Relaxed structures from a DFT study of B on C's site at the Frank partial of interstitial type in C (Fd-3m)

They can include metastable forms and reference structures, such as a clean host or a free molecule. Learned potentials proposed many of the starting structures, and made any amorphous part.

The host after the guest has left (C624), relaxed in r2SCAN:
624
Lattice="13.1884 -13.3421 0.0001 13.2961 13.3421 0.0001 0 0 10.0687" pbc="T T T"
C 16.675 -8.158 0
C 16.698 -6.634 0.02
C 12.281 -6.467 0.005
C 18.181 -6.261 0.039
C 9.33 -6.071 0.003
C 13.754 -5.969 0.014
C 9.31 -4.507 0.024
C 13.759 -4.432 0.033
C 15.246 -3.971 0.042
C 10.786 -3.92 0.037
C 15.321 3.918 0.034
C 12.338 4.424 0.04
C 16.801 4.511 0.024
C 12.346 5.965 0.019
C 16.781 6.078 0.001
C 7.92 6.259 0.049
C 13.824 6.466 0.005
C 9.4 6.635 0.031
C 9.423 8.166 0.012
C 18.197 -4.705 0.051
C 19.666 -4.32 0.07
C 19.698 -2.731 0.096
C 15.255 -2.41 0.057
C 10.775 -2.35 0.065
C 16.738 -1.957 0.069
C 7.779 -1.944 0.079
C 12.276 -1.824 0.064
C 12.287 -0.254 0.085
C 16.664 -0.314 0.066
C 13.776 0.246 0.07
C 13.813 1.817 0.064
C 9.319 1.924 0.117
C 18.299 1.954 0.072
C 15.329 2.344 0.056
C 10.821 2.39 0.085
C 6.372 2.743 0.088
C 10.842 3.956 0.058
C 6.424 4.324 0.067
C 7.898 4.693 0.064
C 9.326 0.306 0.18
C 7.852 -0.163 0.289
C 18.081 0.161 0.275
C 5.332 -0.904 1.01
C 3.878 -0.724 1.077
C 3.87 0.711 1.099
C 22.204 0.744 1.132
C 20.739 0.945 1.12
C 13.001 -12.577 1.172
C 15.852 -10.586 1.209
C 11.593 -10.528 1.205
C 13.013 -10.01 1.214
C 8.644 -8.687 1.231
C 13.016 -8.497 1.237
C 10.097 -8.064 1.239
C 14.474 -8.019 1.247
C 7.138 -6.301 1.245
C 7.115 -4.748 1.246
C 4.12 -3.138 1.193
C 21.929 -3.09 1.247
C 23.429 -2.742 1.225
C 5.549 -2.391 1.184
C 23.545 -1.24 1.183
C 22.195 -0.687 1.158
C 2.536 1.257 1.151
C 24.918 1.279 1.172
C 20.57 2.437 1.208
C 4.159 3.113 1.225
C 21.998 3.159 1.209
C 18.976 6.32 1.244
C 16.016 8.075 1.233
C 13.089 8.499 1.237
C 17.472 8.707 1.221
C 13.094 10.015 1.213
C 14.518 10.535 1.197
C 14.49 12.071 1.161
C 13.108 12.584 1.173
C 17.396 -8.729 1.257
C 18.909 -6.853 1.304
C 10.074 -6.535 1.258
C 14.486 -6.502 1.269
C 15.966 -6.074 1.281
C 11.541 -5.968 1.269
C 20.399 -4.927 1.308
C 21.887 -4.598 1.271
C 15.977 -4.537 1.298
C 11.531 -4.423 1.29
C 17.461 -4.132 1.306
C 8.565 -4.036 1.287
C 13.017 -3.907 1.298
C 17.465 -2.585 1.331
C 8.533 -2.419 1.326
C 13.02 -2.353 1.317
C 14.513 -1.868 1.32
C 10.031 -1.833 1.337
C 14.504 -0.289 1.325
C 15.962 0.183 1.305
C 11.564 1.846 1.342
C 16.076 1.812 1.324
C 13.075 2.342 1.322
C 17.608 2.417 1.328
C 13.082 3.898 1.302
C 17.554 4.042 1.29
C 8.62 4.096 1.331
C 14.576 4.419 1.288
C 10.108 4.513 1.313
C 19.003 4.768 1.252
C 5.698 4.935 1.304
C 14.567 5.968 1.267
C 10.128 6.065 1.291
C 11.613 6.497 1.274
C 16.037 6.543 1.255
C 7.192 6.857 1.308
C 11.627 8.02 1.253
C 18.913 -2.112 1.422
C 10.059 -0.235 1.4
C 11.554 0.273 1.362
C 7.087 2.096 1.417
C 8.584 2.501 1.368
C 18.276 -0.408 1.73
C 7.122 0.435 1.661
C 5.734 -0.069 2.158
C 4.639 1.045 2.346
C 13.677 -12.066 2.432
C 3.355 -2.731 2.439
C 3.251 -1.245 2.368
C 21.434 -0.996 2.435
C 1.861 -0.755 2.405
C 24.252 -0.744 2.43
C 16.795 -0.473 2.415
C 20.428 0.286 2.416
C 1.858 0.754 2.413
C 24.261 0.767 2.42
C 22.881 1.266 2.406
C 12.433 12.073 2.435
C 13.717 -10.528 2.466
C 10.877 -10.027 2.47
C 15.159 -10.049 2.474
C 15.194 -8.55 2.501
C 10.845 -8.525 2.493
C 16.676 -8.157 2.518
C 12.29 -7.988 2.502
C 7.875 -6.732 2.506
C 16.7 -6.631 2.539
C 12.283 -6.466 2.523
C 9.332 -6.068 2.521
C 13.754 -5.97 2.533
C 9.312 -4.505 2.542
C 6.38 -4.319 2.492
C 6.321 -2.762 2.478
C 21.212 -2.484 2.504
C 4.866 2.518 2.477
C 19.833 2.831 2.505
C 22.767 2.752 2.459
C 15.329 3.915 2.548
C 19.754 4.36 2.506
C 16.808 4.511 2.539
C 21.201 5.08 2.498
C 12.347 5.965 2.536
C 16.783 6.079 2.517
C 13.825 6.466 2.521
C 9.401 6.635 2.547
C 18.243 6.753 2.502
C 13.819 7.993 2.499
C 9.424 8.166 2.527
C 18.216 8.289 2.487
C 15.269 8.536 2.486
C 10.908 8.557 2.507
C 15.24 10.04 2.459
C 10.943 10.057 2.482
C 12.39 10.535 2.468
C 18.181 -6.257 2.56
C 18.2 -4.697 2.571
C 13.759 -4.436 2.553
C 19.67 -4.315 2.581
C 15.243 -3.979 2.562
C 10.788 -3.918 2.556
C 19.703 -2.717 2.606
C 15.253 -2.432 2.579
C 10.778 -2.349 2.585
C 16.727 -2.007 2.566
C 7.779 -1.944 2.596
C 12.283 -1.823 2.585
C 12.3 -0.256 2.609
C 13.806 0.245 2.592
C 13.827 1.814 2.58
C 9.32 1.924 2.635
C 18.474 2.003 2.599
C 15.346 2.337 2.567
C 10.822 2.39 2.602
C 6.372 2.743 2.605
C 10.843 3.956 2.575
C 6.424 4.324 2.584
C 12.34 4.423 2.557
C 7.898 4.693 2.581
C 7.92 6.259 2.566
C 9.327 0.306 2.698
C 19.01 0.337 2.736
C 7.852 -0.163 2.806
C 5.332 -0.904 3.527
C 3.878 -0.724 3.595
C 3.869 0.712 3.616
C 20.923 1.002 3.646
C 13.006 -12.576 3.691
C 15.852 -10.586 3.727
C 11.597 -10.525 3.725
C 13.016 -10.007 3.732
C 4.12 -3.137 3.71
C 23.442 -2.746 3.737
C 5.549 -2.391 3.701
C 23.587 -1.249 3.691
C 22.267 -0.686 3.669
C 22.321 0.758 3.672
C 2.536 1.257 3.668
C 24.927 1.281 3.694
C 20.621 2.459 3.746
C 4.159 3.113 3.742
C 22.018 3.175 3.738
C 16.016 8.075 3.749
C 17.472 8.707 3.738
C 13.096 10.014 3.73
C 14.519 10.535 3.714
C 14.492 12.071 3.678
C 13.111 12.584 3.69
C 8.656 -8.678 3.753
C 17.396 -8.728 3.775
C 13.02 -8.493 3.755
C 10.103 -8.058 3.759
C 14.478 -8.014 3.766
C 18.91 -6.851 3.822
C 10.078 -6.531 3.777
C 14.492 -6.494 3.787
C 7.139 -6.299 3.764
C 15.977 -6.061 3.801
C 11.544 -5.963 3.787
C 20.403 -4.925 3.823
C 7.116 -4.747 3.764
C 21.893 -4.6 3.783
C 15.995 -4.512 3.819
C 11.536 -4.418 3.809
C 17.487 -4.09 3.834
C 8.565 -4.035 3.805
C 13.026 -3.901 3.817
C 21.937 -3.094 3.758
C 8.533 -2.418 3.844
C 13.034 -2.344 3.837
C 14.546 -1.857 3.837
C 14.593 -0.287 3.827
C 16.167 0.215 3.806
C 16.133 1.816 3.805
C 13.081 2.34 3.836
C 17.631 2.422 3.828
C 13.085 3.897 3.817
C 17.564 4.045 3.799
C 8.62 4.096 3.848
C 14.58 4.416 3.801
C 10.109 4.513 3.83
C 19.007 4.774 3.77
C 5.698 4.936 3.822
C 14.568 5.967 3.782
C 10.128 6.065 3.808
C 18.978 6.322 3.764
C 11.614 6.497 3.791
C 16.038 6.543 3.77
C 7.193 6.858 3.824
C 11.628 8.02 3.769
C 13.09 8.499 3.754
C 17.52 -2.491 3.855
C 19.034 -2.071 3.915
C 10.033 -1.833 3.854
C 10.061 -0.235 3.917
C 11.56 0.272 3.878
C 11.568 1.846 3.858
C 7.087 2.096 3.934
C 8.584 2.501 3.885
C 19.113 -0.376 4.169
C 7.121 0.435 4.178
C 5.734 -0.069 4.675
C 20.456 0.113 4.755
C 3.251 -1.245 4.886
C 21.505 -1.02 4.916
C 1.861 -0.755 4.924
C 1.859 0.754 4.932
C 4.638 1.045 4.864
C 22.909 1.265 4.942
C 13.678 -12.065 4.953
C 13.718 -10.527 4.985
C 10.883 -10.025 4.993
C 15.16 -10.048 4.992
C 10.848 -8.523 5.013
C 15.196 -8.548 5.019
C 16.678 -8.154 5.036
C 12.293 -7.985 5.02
C 7.873 -6.735 5.024
C 12.287 -6.46 5.041
C 9.332 -6.068 5.039
C 6.379 -4.318 5.01
C 6.321 -2.762 4.995
C 3.355 -2.731 4.956
C 21.244 -2.495 5.015
C 24.265 -0.746 4.954
C 24.279 0.767 4.958
C 4.866 2.518 4.994
C 19.815 2.794 5.019
C 22.778 2.753 4.986
C 19.74 4.344 5.023
C 21.199 5.074 5.016
C 16.783 6.079 5.032
C 13.825 6.465 5.037
C 18.242 6.754 5.02
C 13.82 7.992 5.016
C 9.427 8.164 5.043
C 18.216 8.289 5.005
C 15.269 8.536 5.003
C 10.911 8.555 5.025
C 15.24 10.04 4.977
C 10.948 10.055 5
C 12.393 10.533 4.986
C 12.441 12.071 4.957
C 16.704 -6.626 5.056
C 18.185 -6.25 5.077
C 13.763 -5.961 5.05
C 18.208 -4.684 5.089
C 9.312 -4.505 5.06
C 13.771 -4.421 5.07
C 19.682 -4.31 5.099
C 15.267 -3.952 5.081
C 10.79 -3.917 5.073
C 19.736 -2.721 5.121
C 15.292 -2.386 5.098
C 10.781 -2.347 5.101
C 7.779 -1.944 5.113
C 16.801 -1.916 5.116
C 12.29 -1.82 5.099
C 12.313 -0.255 5.116
C 16.829 -0.303 5.144
C 13.837 0.25 5.099
C 13.838 1.814 5.088
C 18.354 1.956 5.112
C 15.355 2.335 5.074
C 10.823 2.389 5.117
C 6.372 2.743 5.122
C 15.332 3.913 5.058
C 10.843 3.956 5.091
C 6.424 4.324 5.101
C 12.34 4.423 5.072
C 16.808 4.51 5.052
C 7.898 4.694 5.098
C 12.347 5.965 5.052
C 7.921 6.26 5.082
C 9.402 6.634 5.063
C 9.327 0.306 5.214
C 9.32 1.924 5.151
C 7.852 -0.163 5.323
C 18.297 0.202 5.28
C 5.332 -0.904 6.044
C 3.877 -0.724 6.113
C 3.869 0.711 6.134
C 20.8 0.921 6.095
C 13.008 -12.577 6.216
C 15.853 -10.586 6.244
C 11.598 -10.526 6.246
C 4.119 -3.137 6.228
C 5.548 -2.391 6.218
C 23.585 -1.249 6.213
C 22.259 -0.697 6.18
C 22.254 0.74 6.162
C 2.536 1.257 6.187
C 24.929 1.279 6.221
C 20.576 2.411 6.245
C 13.096 10.014 6.249
C 14.519 10.535 6.232
C 14.492 12.071 6.199
C 13.113 12.583 6.213
C 13.017 -10.007 6.251
C 8.645 -8.691 6.268
C 17.397 -8.727 6.292
C 13.02 -8.493 6.273
C 10.099 -8.064 6.276
C 14.479 -8.013 6.283
C 18.911 -6.849 6.338
C 10.076 -6.534 6.294
C 14.494 -6.491 6.304
C 7.137 -6.301 6.281
C 15.978 -6.058 6.317
C 11.544 -5.964 6.304
C 20.406 -4.925 6.341
C 7.115 -4.748 6.28
C 15.998 -4.508 6.336
C 11.536 -4.418 6.325
C 8.565 -4.035 6.322
C 13.028 -3.897 6.332
C 21.946 -3.101 6.275
C 23.445 -2.748 6.258
C 16.087 1.833 6.348
C 13.08 2.341 6.35
C 4.16 3.113 6.259
C 22.002 3.154 6.251
C 13.084 3.898 6.331
C 17.55 4.045 6.319
C 14.577 4.417 6.317
C 10.109 4.513 6.347
C 18.999 4.766 6.286
C 5.699 4.937 6.338
C 14.568 5.967 6.298
C 10.129 6.065 6.325
C 18.975 6.319 6.28
C 11.614 6.496 6.308
C 16.037 6.543 6.287
C 7.194 6.859 6.341
C 11.629 8.019 6.287
C 16.015 8.075 6.266
C 13.091 8.499 6.272
C 8.708 8.738 6.301
C 17.471 8.707 6.255
C 17.487 -4.089 6.352
C 17.524 -2.494 6.38
C 8.533 -2.418 6.36
C 13.035 -2.342 6.351
C 19.02 -2.082 6.447
C 10.033 -1.833 6.37
C 14.546 -1.846 6.356
C 14.561 -0.273 6.367
C 10.062 -0.235 6.43
C 16.064 0.238 6.378
C 11.561 0.273 6.39
C 11.568 1.846 6.371
C 17.586 2.428 6.354
C 8.584 2.501 6.402
C 8.62 4.096 6.365
C 7.087 2.096 6.451
C 18.996 -0.422 6.701
C 7.121 0.435 6.695
C 5.734 -0.069 7.192
C 20.375 0.077 7.237
C 3.251 -1.245 7.404
C 21.47 -1.033 7.419
C 1.861 -0.755 7.443
C 4.639 1.045 7.381
C 22.857 1.255 7.447
C 13.678 -12.066 7.473
C 13.718 -10.528 7.503
C 10.873 -10.031 7.508
C 15.16 -10.048 7.51
C 10.843 -8.528 7.529
C 15.196 -8.549 7.536
C 12.29 -7.988 7.537
C 7.87 -6.738 7.54
C 6.379 -4.319 7.526
C 6.321 -2.762 7.512
C 3.355 -2.732 7.474
C 21.236 -2.506 7.531
C 24.252 -0.746 7.474
C 1.859 0.754 7.452
C 24.248 0.763 7.468
C 4.867 2.517 7.511
C 22.758 2.743 7.499
C 19.793 2.775 7.53
C 19.733 4.334 7.535
C 21.192 5.068 7.531
C 18.241 6.753 7.536
C 13.819 7.992 7.534
C 18.215 8.289 7.521
C 15.269 8.535 7.521
C 10.91 8.555 7.544
C 15.239 10.04 7.495
C 10.945 10.055 7.52
C 12.391 10.534 7.506
C 12.433 12.072 7.478
C 16.677 -8.155 7.552
C 16.702 -6.628 7.572
C 12.285 -6.463 7.557
C 18.184 -6.253 7.593
C 9.33 -6.071 7.555
C 13.76 -5.963 7.566
C 18.205 -4.689 7.606
C 9.311 -4.506 7.576
C 13.767 -4.423 7.586
C 19.678 -4.315 7.619
C 15.261 -3.956 7.596
C 10.788 -3.918 7.589
C 19.728 -2.731 7.642
C 15.279 -2.391 7.615
C 10.778 -2.348 7.616
C 7.779 -1.944 7.63
C 16.779 -1.923 7.639
C 12.283 -1.821 7.614
C 12.296 -0.253 7.633
C 13.796 0.252 7.62
C 13.818 1.82 7.61
C 18.327 1.953 7.631
C 10.822 2.39 7.634
C 15.326 2.351 7.6
C 6.372 2.743 7.639
C 15.32 3.921 7.581
C 10.843 3.956 7.608
C 6.424 4.324 7.618
C 12.339 4.423 7.59
C 16.799 4.515 7.571
C 7.898 4.693 7.615
C 12.347 5.965 7.569
C 16.78 6.08 7.55
C 7.921 6.259 7.6
C 13.824 6.465 7.555
C 9.402 6.634 7.581
C 9.427 8.163 7.562
C 16.768 -0.304 7.684
C 9.327 0.306 7.73
C 9.32 1.924 7.667
C 7.852 -0.163 7.839
C 18.24 0.176 7.836
C 5.332 -0.904 8.561
C 3.878 -0.724 8.63
C 20.752 0.911 8.627
C 12.997 -12.578 8.73
C 4.12 -3.138 8.745
C 5.549 -2.391 8.735
C 23.56 -1.247 8.731
C 22.221 -0.7 8.697
C 3.87 0.711 8.651
C 22.211 0.733 8.678
C 2.537 1.257 8.704
C 24.91 1.277 8.733
C 14.488 12.071 8.717
C 13.106 12.584 8.73
C 15.853 -10.586 8.761
C 11.591 -10.529 8.76
C 13.012 -10.01 8.767
C 8.639 -8.694 8.783
C 17.396 -8.729 8.808
C 13.017 -8.496 8.789
C 10.095 -8.067 8.791
C 14.476 -8.016 8.799
C 10.073 -6.537 8.81
C 14.49 -6.496 8.82
C 7.136 -6.303 8.796
C 15.973 -6.064 8.832
C 11.541 -5.967 8.82
C 7.115 -4.748 8.797
C 21.891 -4.604 8.821
C 11.532 -4.421 8.841
C 8.564 -4.036 8.838
C 13.021 -3.903 8.848
C 21.935 -3.101 8.796
C 23.435 -2.747 8.777
C 20.556 2.404 8.761
C 4.16 3.112 8.776
C 21.99 3.15 8.764
C 17.542 4.046 8.835
C 14.574 4.42 8.838
C 18.995 4.763 8.801
C 14.566 5.968 8.818
C 10.128 6.065 8.843
C 18.974 6.318 8.795
C 11.613 6.497 8.826
C 16.036 6.543 8.806
C 11.627 8.02 8.805
C 16.015 8.074 8.784
C 13.089 8.499 8.79
C 17.471 8.707 8.772
C 13.094 10.014 8.767
C 14.517 10.535 8.75
C 18.91 -6.854 8.854
C 20.401 -4.928 8.86
C 15.99 -4.517 8.85
C 17.477 -4.1 8.866
C 17.501 -2.509 8.895
C 8.532 -2.419 8.876
C 13.024 -2.348 8.866
C 14.523 -1.854 8.87
C 10.03 -1.833 8.887
C 14.517 -0.276 8.877
C 10.057 -0.235 8.948
C 15.994 0.229 8.882
C 11.55 0.273 8.909
C 11.562 1.847 8.891
C 16.06 1.835 8.865
C 13.071 2.344 8.871
C 17.565 2.43 8.871
C 8.584 2.501 8.919
C 13.08 3.899 8.852
C 8.62 4.096 8.883
C 10.108 4.513 8.865
C 5.698 4.935 8.854
C 7.192 6.857 8.859
C 18.995 -2.09 8.974
C 7.087 2.096 8.968
C 7.122 0.436 9.212
C 18.94 -0.436 9.267
C 5.734 -0.069 9.709
C 20.32 0.069 9.797
C 3.251 -1.245 9.92
C 4.64 1.045 9.898
C 13.676 -12.066 9.985
C 13.716 -10.529 10.018
C 10.87 -10.033 10.022
C 15.159 -10.05 10.025
C 10.84 -8.529 10.044
C 6.379 -4.319 10.043
C 6.321 -2.762 10.029
C 3.355 -2.732 9.991
C 21.435 -1.029 9.951
C 1.861 -0.755 9.958
C 24.234 -0.744 9.99
C 1.858 0.754 9.965
C 24.235 0.763 9.982
C 22.839 1.254 9.961
C 4.867 2.517 10.028
C 22.754 2.744 10.011
C 19.791 2.783 10.044
C 19.731 4.338 10.05
C 21.193 5.07 10.046
C 18.216 8.288 10.038
C 15.269 8.535 10.038
C 15.239 10.04 10.012
C 10.94 10.059 10.038
C 12.386 10.535 10.023
C 12.423 12.073 9.994
C 15.194 -8.552 10.052
C 12.287 -7.99 10.053
C 7.87 -6.737 10.056
C 21.214 -2.502 10.057
C 18.241 6.752 10.053
C 13.819 7.993 10.052
C 10.907 8.557 10.061
